Relaxed surfaces of CoZnRhO4 (Imma)

Miller indices refer to the conventional cell with roughly a = 5.8 Å, b = 5.9 Å, c = 8.3 Å. A slab's termination, or an adsorbate's site, needn't be the most stable one. Unless it was free, the lattice is the bulk crystal's, which may come from another functional.

A (101) slab (12 Co, 48 O, 12 Rh and 12 Zn atoms), relaxed in r2SCAN:
84
Lattice="5.8704 0 0 -0.1381 10.2463 0 0 0 28.5756" pbc="T T F"
Co 0.071 1.773 7.323
O 4.542 0.957 8.224
Zn 5.759 5.166 8.22
Zn 2.799 10.191 8.171
O 1.383 1.019 8.371
O 0.046 3.256 8.385
O 1.496 6.026 8.441
O 2.801 3.373 8.541
O 4.223 6.1 8.527
O 2.894 8.414 8.528
O 5.668 8.48 8.533
Rh 4.342 2.565 9.523
Rh 2.845 5.122 9.52
Rh 1.346 7.668 9.51
Co 4.293 7.676 9.535
Rh 5.717 10.218 9.51
Co 1.451 2.578 9.563
O 0.031 1.736 10.55
O 2.887 6.862 10.579
O 2.833 1.884 10.697
O 1.509 4.102 10.708
O 4.166 4.145 10.744
O 5.695 7 10.712
O 4.402 9.248 10.702
O 1.147 9.299 10.73
Zn 5.773 5.122 11.326
Zn 2.779 10.218 11.323
Co 2.854 3.397 11.918
Co 5.723 8.518 11.91
Zn 5.791 1.675 12.495
Zn 2.787 6.797 12.508
O 1.544 2.625 13.07
O 4.183 2.679 13.127
O 2.879 4.901 13.13
O 1.181 7.806 13.129
O 4.414 7.753 13.068
O -0.123 10.03 13.126
O 5.665 5.042 13.273
O 2.663 10.169 13.265
Rh 2.843 1.667 14.288
Rh 1.339 4.227 14.291
Co 4.276 4.227 14.29
Rh 5.709 6.79 14.288
Co 1.272 9.354 14.285
Rh 4.209 9.354 14.285
O 2.885 3.412 15.31
O 5.754 8.539 15.303
O 1.503 0.655 15.449
O 4.367 5.775 15.447
O 2.669 8.679 15.445
O 4.142 0.709 15.506
O 5.671 3.55 15.45
O 1.134 5.827 15.508
Zn 5.765 1.659 16.081
Zn 2.761 6.783 16.067
Co 5.695 5.063 16.665
Co 2.694 10.184 16.657
Zn 5.645 8.459 17.249
Zn 2.769 3.363 17.253
O 4.401 4.281 17.846
O 1.381 9.435 17.832
O 2.853 1.451 17.879
O 1.146 4.332 17.874
O 5.723 6.58 17.863
O 4.039 9.479 17.867
O 5.655 1.598 18.026
O 2.661 6.718 17.996
Co 4.235 0.756 19.012
Co 1.255 5.904 19.041
Rh 1.344 0.77 19.053
Rh 5.701 3.362 19.066
Rh 4.202 5.913 19.066
Rh 2.703 8.458 19.055
O 5.75 5.101 20.042
O 2.654 5.166 20.047
O 1.325 7.48 20.049
O 2.747 10.207 20.034
O 4.052 7.554 20.135
O 5.64 0.078 20.19
O 4.303 2.315 20.205
O 1.144 2.377 20.351
Zn 2.749 3.389 20.405
Zn 5.659 8.414 20.356
Co 5.615 1.561 21.252

A (101) slab (6 Co, 24 O, 6 Rh and 6 Zn atoms), relaxed in r2SCAN with the first 14 atoms held:
42
Lattice="5.8704 0 0 -2.8662 5.1231 0 0 0 27.9734" pbc="T T F"
Co 1.514 0.834 11.915
Zn 1.58 4.237 12.517
O 0.184 0.118 13.128
O 2.825 0.065 13.07
O 1.489 2.343 13.128
O -1.299 2.483 13.267
Co 0.092 1.667 14.288
Rh 3.027 1.667 14.288
Rh -1.341 4.229 14.288
O 1.484 0.851 15.309
O 4.566 0.991 15.447
O 0 3.216 15.447
O 3.23 3.269 15.505
Zn 1.609 4.22 16.058
Co 1.423 4.329 7.294
Zn 4.429 2.567 8.163
O 2.817 3.512 8.239
O 4.316 0.717 8.386
O 0.118 3.568 8.386
O 1.56 0.806 8.526
Rh 0.018 0.001 9.518
Rh 1.509 2.546 9.518
Co 2.915 0.012 9.553
O 1.465 4.304 10.554
O 0.211 1.597 10.731
O 2.845 1.557 10.688
O -1.334 4.442 10.688
Zn -1.41 2.548 11.344
Co -1.331 2.502 16.67
Zn 1.593 0.787 17.278
O -0.027 1.737 17.836
O 3.208 1.789 17.857
O -1.358 4.011 17.857
O 1.7 4.167 17.992
Co 3.103 3.344 19.042
Rh 4.524 0.781 19.068
Rh 0.163 3.355 19.068
O -1.388 2.535 20.033
O 1.702 2.615 20.017
O 3.055 4.923 20.017
O 0.281 4.999 20.085
Zn 1.558 0.808 20.361

A (001) slab (6 Co, 24 O, 6 Rh and 6 Zn atoms), relaxed in r2SCAN with the first 14 atoms held:
42
Lattice="5.7774 0 0 0 5.939 0 0 0 25.9343" pbc="T T F"
O 1.526 4.454 11.329
O 4.251 4.454 11.329
Rh 2.889 0 11.502
Rh 2.889 2.97 11.502
O 1.526 1.485 11.674
O 4.251 1.485 11.674
Zn 0 4.454 12.557
O 2.889 0.195 13.534
O 2.889 2.775 13.534
O 0 0.195 13.628
Co 1.444 1.485 13.581
Co 4.333 1.485 13.581
O 0 2.775 13.628
Zn 2.889 4.454 14.605
O 1.329 1.485 7.261
O 4.449 1.485 7.261
Rh 0 0.032 7.394
Rh 0 2.938 7.394
O 1.285 4.454 7.543
O 4.493 4.454 7.543
Zn 2.889 1.485 8.331
O 0 3.16 9.362
Co 1.452 4.454 9.393
Co 4.326 4.454 9.393
O 0 5.749 9.362
O 2.889 3.172 9.481
O 2.889 5.736 9.481
Zn 0 1.485 10.424
O 1.363 1.485 15.516
O 4.414 1.485 15.516
Rh 0 2.978 15.644
Rh 0 5.93 15.644
O 1.348 4.454 15.791
O 4.43 4.454 15.791
Zn 2.889 1.485 16.795
Co 1.534 4.454 17.689
Co 4.243 4.454 17.689
O 0 3.229 17.754
O 2.889 3.189 17.801
O 0 5.68 17.754
O 2.889 5.719 17.801
Zn 0 1.485 18.084

A (110) slab (6 Co, 24 O, 6 Rh and 6 Zn atoms), relaxed in r2SCAN with the first 14 atoms held:
42
Lattice="5.8704 0 0 -0.0232 5.8703 0 0 0 25.8642" pbc="T T F"
Zn 4.423 2.944 11.311
O 2.82 5.845 12.211
Rh 1.502 1.508 12.347
Co 1.491 4.443 12.347
O 0.18 5.829 12.288
O 2.801 3.057 12.405
O 0.161 3.041 12.482
Zn 4.452 0.072 13.382
O 1.466 4.351 14.281
O 1.46 1.711 14.359
Co 0.069 3.016 14.417
Rh 3.004 3.016 14.417
O 4.548 4.322 14.476
O 4.543 1.681 14.553
Zn 1.308 5.013 7.785
O 0.253 3.373 7.852
O 3.097 2.85 8.043
Rh 4.381 4.358 8.14
O 5.606 0.148 8.222
Co 4.216 1.486 8.253
O 2.927 5.823 8.333
Zn 1.526 2.819 9.218
O 4.313 1.329 10.16
O 4.306 4.561 10.156
Rh 5.852 0.002 10.267
O 1.542 1.278 10.335
Co 2.905 5.848 10.283
O 1.514 4.528 10.406
Zn 1.563 0.082 15.463
O 3.204 2.987 16.418
O 5.846 3.002 16.351
Co 4.513 1.612 16.5
Rh 4.502 4.526 16.511
O 3.2 0.204 16.558
O 5.824 0.214 16.58
Zn 1.599 3.113 17.661
Co 3.032 0.212 18.396
O 4.449 1.46 18.365
Rh 0.148 0.212 18.528
O 1.657 4.807 18.533
O 4.423 4.846 18.476
O 1.681 1.452 18.586

A (100) slab (8 Co, 32 O, 8 Rh and 8 Zn atoms), relaxed in r2SCAN:
56
Lattice="5.939 0 0 0 8.3183 0 0 0 25.8949" pbc="T T F"
O 4.454 4.015 7.197
Co 4.454 2.263 7.26
O 1.485 4.015 7.303
Rh 0.019 4.205 8.511
Rh 2.951 4.205 8.511
O 3.158 2.087 8.608
O 5.75 2.087 8.608
O 0.165 6.17 8.708
O 2.805 6.17 8.708
Zn 1.485 1.228 8.838
Zn 4.454 6.945 9.03
O 4.454 4.023 9.943
O 1.485 4.32 9.927
Co 1.485 6.229 10.038
O 4.454 0.203 10.138
Co 4.454 2.114 10.059
O 1.485 8.142 10.128
Rh 0.001 0.017 11.507
Rh 2.969 0.017 11.507
O 3.162 2.058 11.492
O 5.747 2.058 11.492
Zn 1.485 3.148 11.488
Zn 4.454 5.203 11.487
O 0.188 6.301 11.517
O 2.781 6.301 11.517
O 4.454 0.193 12.864
Co 4.454 2.099 12.947
Co 1.485 6.258 12.948
O 1.485 8.158 12.862
O 4.454 3.999 13.033
O 1.485 4.352 13.031
Zn 1.485 1.044 14.408
O 3.158 2.142 14.378
O 5.751 2.142 14.378
Rh -0.001 4.176 14.388
Rh 2.97 4.176 14.388
O 0.192 6.217 14.403
O 2.777 6.217 14.403
Zn 4.454 7.307 14.406
O 4.454 3.983 15.767
O 1.485 4.362 15.757
Co 1.485 6.273 15.836
Co 4.454 2.07 15.856
O 4.454 0.161 15.968
O 1.485 8.182 15.952
Zn 1.485 2.785 16.865
Zn 4.454 5.387 17.057
O 3.134 2.011 17.187
O 5.774 2.011 17.187
O 0.189 6.246 17.287
O 2.781 6.246 17.287
Rh 2.988 0.045 17.384
Rh 5.92 0.045 17.384
Co 1.485 6.422 18.635
O 4.454 8.174 18.592
O 1.485 8.174 18.698

A (110) slab (12 Co, 48 O, 12 Rh and 12 Zn atoms), relaxed in r2SCAN:
84
Lattice="5.8704 0 0 0.0463 11.7407 0 0 0 27.0353" pbc="T T F"
O 2.862 8.606 7.132
O 2.869 6.09 7.235
Rh 4.435 7.365 7.279
O 0.116 6.086 7.397
Co 1.486 7.368 7.402
O 0.109 8.655 7.478
Zn 2.96 4.758 8.513
Zn 2.986 9.829 8.493
O 4.597 1.566 9.327
O 1.378 7.396 9.269
O 4.584 7.403 9.252
Co 0.043 8.792 9.346
Rh 5.845 0.046 9.356
O 1.258 1.548 9.39
Rh 0.033 5.857 9.37
O 1.34 10.189 9.414
Co 5.858 2.88 9.515
O 1.33 4.294 9.452
O 4.547 4.332 9.545
O 4.573 10.183 9.496
Zn 2.953 1.456 10.344
Zn 2.995 7.283 10.431
O 5.873 8.897 11.328
O 5.871 11.53 11.305
O 5.849 3.053 11.363
O 5.847 5.667 11.431
Rh 1.543 10.234 11.422
Co 4.48 10.225 11.422
O 3.071 3.067 11.513
Rh 1.522 4.365 11.474
Co 4.456 4.373 11.478
O 3.088 8.926 11.5
O 3.061 5.699 11.604
O 3.089 11.562 11.556
Zn 0.087 1.394 12.469
Zn 0.1 7.3 12.494
O 4.364 4.394 13.415
O 1.753 10.273 13.438
O 4.393 10.259 13.36
O 4.33 1.299 13.545
Rh 3.027 2.854 13.518
O 1.725 4.41 13.49
Rh 3.051 8.725 13.518
Co 3.066 11.654 13.484
O 1.691 1.314 13.621
Co 3.035 5.795 13.551
O 4.348 7.177 13.597
O 1.708 7.19 13.675
Zn 0.131 10.149 14.541
Zn 0.097 4.315 14.567
O 2.993 0.01 15.431
O 2.983 2.642 15.522
O 3.012 5.887 15.479
O 3.013 8.523 15.535
O 0.208 0.041 15.604
Co 1.599 1.335 15.557
Rh 4.533 1.344 15.561
Co 1.621 7.224 15.614
Rh 4.558 7.215 15.613
O 0.206 2.655 15.672
O 0.23 5.92 15.73
O 0.228 8.552 15.708
Zn 3.106 10.166 16.604
Zn 3.101 4.252 16.691
O 1.507 1.377 17.49
Co 0.197 2.828 17.52
O 1.529 7.266 17.539
O 4.725 1.415 17.583
O 4.796 4.16 17.645
O 4.761 7.261 17.622
O 1.458 4.143 17.708
Rh 0.21 5.662 17.679
Co 0.188 8.657 17.689
Rh 0.197 11.592 17.665
O 1.517 10.046 17.784
O 4.723 10.053 17.766
Zn 3.094 0.951 18.523
Zn 3.115 7.62 18.542
O 0.122 8.795 19.557
Co 4.615 10.081 19.634
O 0.115 11.363 19.638
Rh 1.666 10.084 19.756
O 3.232 11.359 19.8
O 3.239 8.843 19.903

A (001) slab (12 Co, 48 O, 12 Rh and 12 Zn atoms), relaxed in r2SCAN:
84
Lattice="5.7774 0 0 0 11.878 0 0 0 26.912" pbc="T T F"
O 0 3.233 7.09
O 0 5.654 7.083
O 2.889 3.208 7.297
Co 1.442 4.444 7.257
Co 4.336 4.444 7.257
O 2.889 5.679 7.286
Zn 0 1.962 8.407
Zn 0 6.935 8.39
O 1.51 4.45 9.114
O 4.267 4.45 9.114
O 1.579 10.396 9.228
O 4.199 10.396 9.228
Rh 2.889 2.975 9.291
Rh 2.889 5.928 9.278
Rh 2.889 8.938 9.313
Rh 2.889 11.85 9.327
O 1.517 1.5 9.484
O 4.261 1.5 9.484
O 1.518 7.406 9.461
O 4.259 7.406 9.461
Zn 0 10.401 10.322
Zn 0 4.446 10.387
O 2.889 0.21 11.297
O 2.889 6.137 11.345
O 2.889 8.697 11.281
O 0 0.213 11.432
Co 1.444 1.493 11.386
Co 4.334 1.493 11.386
O 0 2.775 11.44
O 2.889 2.773 11.36
O 0 6.128 11.424
Co 1.443 7.415 11.365
Co 4.335 7.415 11.365
O 0 8.698 11.415
Zn 2.889 4.459 12.403
Zn 2.889 10.387 12.376
O 1.37 1.482 13.306
O 4.408 1.482 13.306
O 1.362 7.426 13.276
O 4.416 7.426 13.276
Rh 0 8.908 13.435
Rh 0 0 13.456
Rh 0 2.97 13.477
Rh 0 5.939 13.456
O 1.362 4.452 13.636
O 4.416 4.452 13.636
O 1.37 10.396 13.606
O 4.408 10.396 13.606
Zn 2.889 1.491 14.536
Zn 2.889 7.419 14.509
O 0 3.18 15.497
Co 1.443 4.463 15.547
Co 4.335 4.463 15.547
O 0 5.75 15.488
O 0 9.103 15.472
Co 1.444 10.385 15.526
Co 4.334 10.385 15.526
O 0 11.665 15.48
O 2.889 3.181 15.631
O 2.889 5.741 15.567
O 2.889 9.105 15.552
O 2.889 11.668 15.615
Zn 0 7.433 16.525
Zn 0 1.477 16.59
O 1.517 10.378 17.428
O 4.261 10.378 17.428
O 1.518 4.472 17.451
O 4.259 4.472 17.451
Rh 2.889 0.028 17.585
Rh 2.889 2.94 17.599
Rh 2.889 5.95 17.634
Rh 2.889 8.903 17.621
O 1.579 1.482 17.684
O 4.199 1.482 17.684
O 1.51 7.428 17.798
O 4.267 7.428 17.798
Zn 0 4.943 18.522
Zn 0 9.916 18.505
O 2.889 6.199 19.626
O 2.889 8.67 19.615
Co 1.442 7.434 19.655
Co 4.336 7.434 19.655
O 0 6.224 19.829
O 0 8.645 19.822
